Relaxed structures: Pmn21 Cu2HgSiSe4(010) on I4/mmm Ba2ZrO4(001)

2 cells of Cu2HgSiSe4(010) on 6 of Ba2ZrO4(001), with [100] along [010]; the film is strained by +4.5% and −4.6% in the plane and −0.4% along its normal. The learned potential PET-MAD placed the film on the substrate, for up to three pairs of terminations. DFT then relaxed up to 6 Å on each side of the interface, with the rest of the substrate held and the rest of the film rigid, and the same atoms of each slab alone.

The interface (36 Ba, 32 Cu, 16 Hg, 72 O, 64 Se, 16 Si and 18 Zr atoms), relaxed in r2SCAN+rVV10:
254
Lattice="8.3632 0 0 0 12.5449 0 0 0 60.48" pbc="T T F"
O 4.17 0.004 7.68
O 8.352 0.004 7.68
O 4.17 4.186 7.68
O 8.352 4.186 7.68
O 4.17 8.368 7.68
O 8.352 8.368 7.68
Ba 2.094 2.093 7.798
Ba 6.276 2.093 7.798
Ba 2.094 6.275 7.798
Ba 6.276 6.275 7.798
Ba 2.094 10.457 7.798
Ba 6.276 10.457 7.798
Zr 4.179 0.002 9.744
Zr 8.36 0.002 9.744
O 4.175 2.093 9.75
O 8.357 2.093 9.75
O 2.086 4.179 9.747
Zr 4.179 4.184 9.744
O 6.268 4.179 9.747
Zr 8.36 4.184 9.744
O 4.175 6.275 9.75
O 8.357 6.275 9.75
O 2.086 8.36 9.747
Zr 4.179 8.366 9.744
O 6.268 8.36 9.747
Zr 8.36 8.366 9.744
O 4.175 10.457 9.75
O 8.357 10.457 9.75
O 2.086 12.542 9.747
O 6.268 12.542 9.747
Ba 2.088 2.091 11.752
Ba 6.269 2.091 11.752
Ba 2.088 6.273 11.752
Ba 6.269 6.273 11.752
Ba 2.088 10.455 11.752
Ba 6.269 10.455 11.752
O 4.176 0.008 11.894
O 8.358 0.008 11.894
O 4.176 4.19 11.894
O 8.358 4.19 11.894
O 4.176 8.371 11.894
O 8.358 8.371 11.894
O 2.091 2.091 14.357
O 6.272 2.091 14.357
O 2.091 6.272 14.357
O 6.272 6.272 14.357
O 2.091 10.454 14.357
O 6.272 10.454 14.357
Ba 0 0 14.493
Ba 4.182 0 14.493
Ba 0 4.182 14.493
Ba 4.182 4.182 14.493
Ba 0 8.363 14.493
Ba 4.182 8.363 14.493
O 2.091 0 16.476
O 6.272 0 16.476
O 0 2.091 16.476
Zr 2.091 2.091 16.476
O 4.182 2.091 16.476
Zr 6.272 2.091 16.476
O 2.091 4.182 16.476
O 6.272 4.182 16.476
O 0 6.272 16.476
Zr 2.091 6.272 16.476
O 4.182 6.272 16.476
Zr 6.272 6.272 16.476
O 2.091 8.363 16.476
O 6.272 8.363 16.476
O 0 10.454 16.476
Zr 2.091 10.454 16.476
O 4.182 10.454 16.476
Zr 6.272 10.454 16.476
Ba 0 0 18.458
Ba 4.182 0 18.458
Ba 0 4.182 18.458
Ba 4.182 4.182 18.458
Ba 0 8.363 18.458
Ba 4.182 8.363 18.458
O 2.091 2.091 18.594
O 6.272 2.091 18.594
O 2.091 6.272 18.594
O 6.272 6.272 18.594
O 2.091 10.454 18.594
O 6.272 10.454 18.594
O 0.117 4.063 21.015
O 4.068 4.062 21.017
O 4.256 8.511 21.043
O 8.29 8.512 21.043
Ba 2.091 2.115 21.213
Ba 6.272 2.076 21.22
Ba 2.091 6.24 21.185
Ba 6.272 6.316 21.178
Ba 2.091 10.446 21.221
Ba 6.272 10.435 21.231
O 0.038 12.521 21.188
O 4.143 12.522 21.189
O 6.273 4.144 22.949
O 4.189 6.274 22.975
O 8.356 6.275 22.973
O 2.091 8.398 23.067
Zr 4.2 4.201 23.152
Zr 8.345 4.202 23.15
Zr 4.186 8.341 23.186
Zr 8.359 8.341 23.185
Zr 0.004 0.003 23.259
Zr 4.177 0.003 23.26
O 6.272 0.004 23.295
O 0.021 2.086 23.286
O 4.16 2.086 23.289
O 2.092 4.193 23.298
O 6.273 8.373 23.268
O 4.206 10.463 23.375
O 8.339 10.463 23.376
O 2.091 12.529 23.432
Ba 2.088 2.195 25.185
O 4.422 4.338 25.16
O 8.13 4.339 25.158
Ba 2.091 6.262 25.237
Ba 6.274 6.289 25.247
O 0.143 8.148 25.202
O 4.042 8.15 25.203
Ba 2.09 10.191 25.209
Ba 6.271 10.467 25.25
Ba 6.272 2.213 25.253
O 4.321 0.093 25.464
O 8.224 0.096 25.463
Cu 0.477 12.535 27.201
Cu 3.703 12.533 27.203
Se 0.245 3.694 28.021
Se 3.9 3.702 28.016
Se 0.238 10.183 28.129
Se 3.918 10.179 28.132
Cu 0.05 5.893 28.745
Cu 4.099 5.9 28.746
Se 2.073 7.054 28.725
Se 2.087 0.668 28.769
Si 2.076 9.336 29.145
Se 6.26 0.237 29.191
Si 2.075 2.936 29.168
Hg 6.247 2.83 29.256
Se 6.258 6.697 29.253
Hg 6.263 9.406 29.264
Hg 2.076 6.059 31.289
Hg 2.075 12.351 31.326
Se 2.075 3.415 31.418
Se 2.074 9.689 31.414
Si 6.258 12.381 31.412
Si 6.258 6.074 31.494
Se 6.258 3.809 31.733
Se 6.257 10.116 31.812
Cu 4.165 2.946 32.46
Cu 8.351 2.947 32.468
Cu 4.159 9.229 32.457
Cu 8.354 9.23 32.465
Se 4.392 0.591 32.567
Se 8.124 0.591 32.568
Se 4.392 6.864 32.567
Se 8.124 6.863 32.568
Se 0.204 3.726 34.739
Se 3.94 3.725 34.733
Se 0.204 9.998 34.739
Se 3.94 9.998 34.733
Cu 8.329 6.09 34.85
Cu 8.329 12.362 34.85
Cu 4.198 6.083 34.851
Cu 4.198 12.355 34.851
Se 2.077 0.679 35.557
Se 2.077 6.951 35.557
Si 2.074 2.941 35.826
Si 2.074 9.213 35.826
Se 6.262 0.302 35.975
Hg 6.241 2.946 35.98
Se 6.262 6.575 35.975
Hg 6.241 9.219 35.98
Se 2.075 3.442 38.072
Hg 2.07 6.085 38.072
Se 2.075 9.714 38.072
Hg 2.07 12.358 38.072
Si 6.259 6.077 38.221
Si 6.259 12.349 38.221
Se 6.255 3.816 38.494
Se 6.255 10.089 38.494
Cu 0.013 2.949 39.198
Cu 4.141 2.953 39.194
Cu 0.013 9.221 39.198
Cu 4.141 9.225 39.194
Se 4.392 0.591 39.313
Se 8.124 0.591 39.314
Se 4.392 6.864 39.313
Se 8.124 6.863 39.314
Se 0.204 3.726 41.485
Se 3.94 3.725 41.479
Se 0.204 9.998 41.485
Se 3.94 9.998 41.479
Cu 4.198 6.083 41.597
Cu 8.329 6.09 41.596
Cu 4.198 12.355 41.597
Cu 8.329 12.362 41.596
Se 2.077 0.679 42.303
Se 2.077 6.951 42.303
Si 2.074 2.941 42.571
Si 2.074 9.213 42.571
Se 6.262 0.302 42.721
Hg 6.241 2.946 42.726
Se 6.262 6.575 42.721
Hg 6.241 9.219 42.726
Se 2.075 3.442 44.818
Hg 2.07 6.085 44.818
Se 2.075 9.714 44.818
Hg 2.07 12.358 44.818
Si 6.259 6.077 44.967
Si 6.259 12.349 44.967
Se 6.255 3.816 45.24
Se 6.255 10.089 45.24
Cu 0.013 2.949 45.944
Cu 4.141 2.953 45.94
Cu 0.013 9.221 45.944
Cu 4.141 9.225 45.94
Se 4.392 0.591 46.059
Se 8.124 0.591 46.059
Se 4.392 6.864 46.059
Se 8.124 6.863 46.059
Se 0.204 3.726 48.231
Se 3.94 3.725 48.224
Se 0.204 9.998 48.231
Se 3.94 9.998 48.224
Cu 4.198 6.083 48.343
Cu 8.329 6.09 48.341
Cu 4.198 12.355 48.343
Cu 8.329 12.362 48.341
Se 2.081 0.664 49.049
Se 2.081 6.937 49.049
Si 2.072 2.927 49.276
Si 2.072 9.2 49.276
Se 6.262 0.291 49.468
Hg 6.24 2.935 49.535
Se 6.262 6.563 49.468
Hg 6.24 9.207 49.535
Se 2.07 3.52 51.486
Se 2.07 9.793 51.486
Hg 2.081 6.211 51.635
Hg 2.081 12.484 51.635
Si 6.261 6.09 51.738
Si 6.261 12.362 51.738
Cu 4.193 2.68 52.035
Cu 8.306 2.681 52.033
Cu 4.193 8.953 52.035
Cu 8.306 8.954 52.033
Se 6.252 3.823 52.089
Se 6.252 10.095 52.089
Se 4.413 0.533 52.892
Se 8.11 0.532 52.888
Se 4.413 6.806 52.892
Se 8.11 6.804 52.888

The strained slab of Pmn21 Cu2HgSiSe4(010) alone (32 Cu, 16 Hg, 64 Se and 16 Si atoms), relaxed in r2SCAN+rVV10:
128
Lattice="8.3632 0 0 0 12.5449 0 0 0 38.4" pbc="T T F"
Se 0.225 3.699 6.709
Se 3.923 3.699 6.712
Se 0.225 9.973 6.709
Se 3.923 9.97 6.711
Se 2.07 0.712 7.503
Se 2.067 6.984 7.501
Cu 0.025 5.855 7.559
Cu 4.108 5.856 7.561
Cu 0.027 12.129 7.559
Cu 4.11 12.128 7.559
Si 2.073 2.985 7.864
Si 2.073 9.258 7.864
Hg 6.257 3.109 7.963
Hg 6.258 9.381 7.962
Se 6.251 0.408 8.087
Se 6.25 6.68 8.087
Se 2.071 3.455 10.131
Hg 2.071 6.112 10.073
Se 2.072 9.727 10.13
Hg 2.071 12.384 10.074
Si 6.253 6.098 10.309
Si 6.253 12.37 10.308
Se 6.254 3.832 10.547
Se 6.254 10.104 10.546
Cu 4.138 2.991 11.246
Cu 4.138 9.263 11.246
Cu 0.008 2.992 11.254
Cu 0.008 9.264 11.254
Se 4.387 0.623 11.37
Se 8.119 0.623 11.371
Se 4.387 6.895 11.37
Se 8.119 6.895 11.371
Se 0.199 3.757 13.542
Se 3.935 3.757 13.536
Se 0.199 10.03 13.542
Se 3.935 10.029 13.536
Cu 4.193 6.114 13.655
Cu 8.324 6.121 13.653
Cu 4.193 12.387 13.655
Cu 8.324 12.394 13.653
Se 2.072 0.711 14.36
Se 2.072 6.983 14.36
Si 2.069 2.972 14.629
Si 2.069 9.244 14.629
Se 6.257 0.334 14.778
Hg 6.236 2.978 14.783
Se 6.257 6.606 14.778
Hg 6.236 9.25 14.783
Se 2.07 3.473 16.875
Hg 2.065 6.117 16.875
Se 2.07 9.745 16.875
Hg 2.065 12.389 16.875
Si 6.254 6.108 17.025
Si 6.254 12.381 17.025
Se 6.25 3.848 17.297
Se 6.25 10.12 17.297
Cu 0.008 2.98 18.001
Cu 4.136 2.984 17.997
Cu 0.008 9.252 18.001
Cu 4.136 9.257 17.997
Se 4.387 0.623 18.116
Se 8.119 0.623 18.117
Se 4.387 6.895 18.116
Se 8.119 6.895 18.117
Se 0.199 3.757 20.288
Se 3.935 3.757 20.282
Se 0.199 10.03 20.288
Se 3.935 10.029 20.282
Cu 4.193 6.114 20.4
Cu 8.324 6.121 20.399
Cu 4.193 12.387 20.4
Cu 8.324 12.394 20.399
Se 2.072 0.711 21.106
Se 2.072 6.983 21.106
Si 2.069 2.972 21.375
Si 2.069 9.244 21.375
Se 6.257 0.334 21.524
Hg 6.236 2.978 21.529
Se 6.257 6.606 21.524
Hg 6.236 9.25 21.529
Se 2.07 3.473 23.621
Hg 2.065 6.117 23.621
Se 2.07 9.745 23.621
Hg 2.065 12.389 23.621
Si 6.254 6.108 23.77
Si 6.254 12.381 23.77
Se 6.25 3.848 24.043
Se 6.25 10.12 24.043
Cu 0.008 2.98 24.747
Cu 4.136 2.984 24.743
Cu 0.008 9.252 24.747
Cu 4.136 9.257 24.743
Se 4.387 0.623 24.862
Se 8.119 0.623 24.863
Se 4.387 6.895 24.862
Se 8.119 6.895 24.863
Se 0.199 3.757 27.034
Se 3.935 3.757 27.027
Se 0.199 10.03 27.034
Se 3.935 10.029 27.027
Cu 4.193 6.114 27.146
Cu 8.324 6.121 27.144
Cu 4.193 12.387 27.146
Cu 8.324 12.394 27.144
Se 2.076 0.696 27.852
Se 2.076 6.968 27.852
Si 2.067 2.959 28.079
Si 2.067 9.231 28.079
Se 6.257 0.323 28.271
Hg 6.235 2.966 28.338
Se 6.257 6.595 28.271
Hg 6.235 9.239 28.338
Se 2.064 3.552 30.289
Se 2.064 9.824 30.289
Hg 2.076 6.243 30.438
Hg 2.076 12.515 30.438
Si 6.256 6.121 30.541
Si 6.256 12.393 30.541
Cu 4.188 2.712 30.838
Cu 8.301 2.713 30.837
Cu 4.188 8.984 30.838
Cu 8.301 8.985 30.837
Se 6.247 3.854 30.892
Se 6.247 10.127 30.892
Se 4.408 0.565 31.695
Se 8.105 0.563 31.692
Se 4.408 6.837 31.695
Se 8.105 6.836 31.692
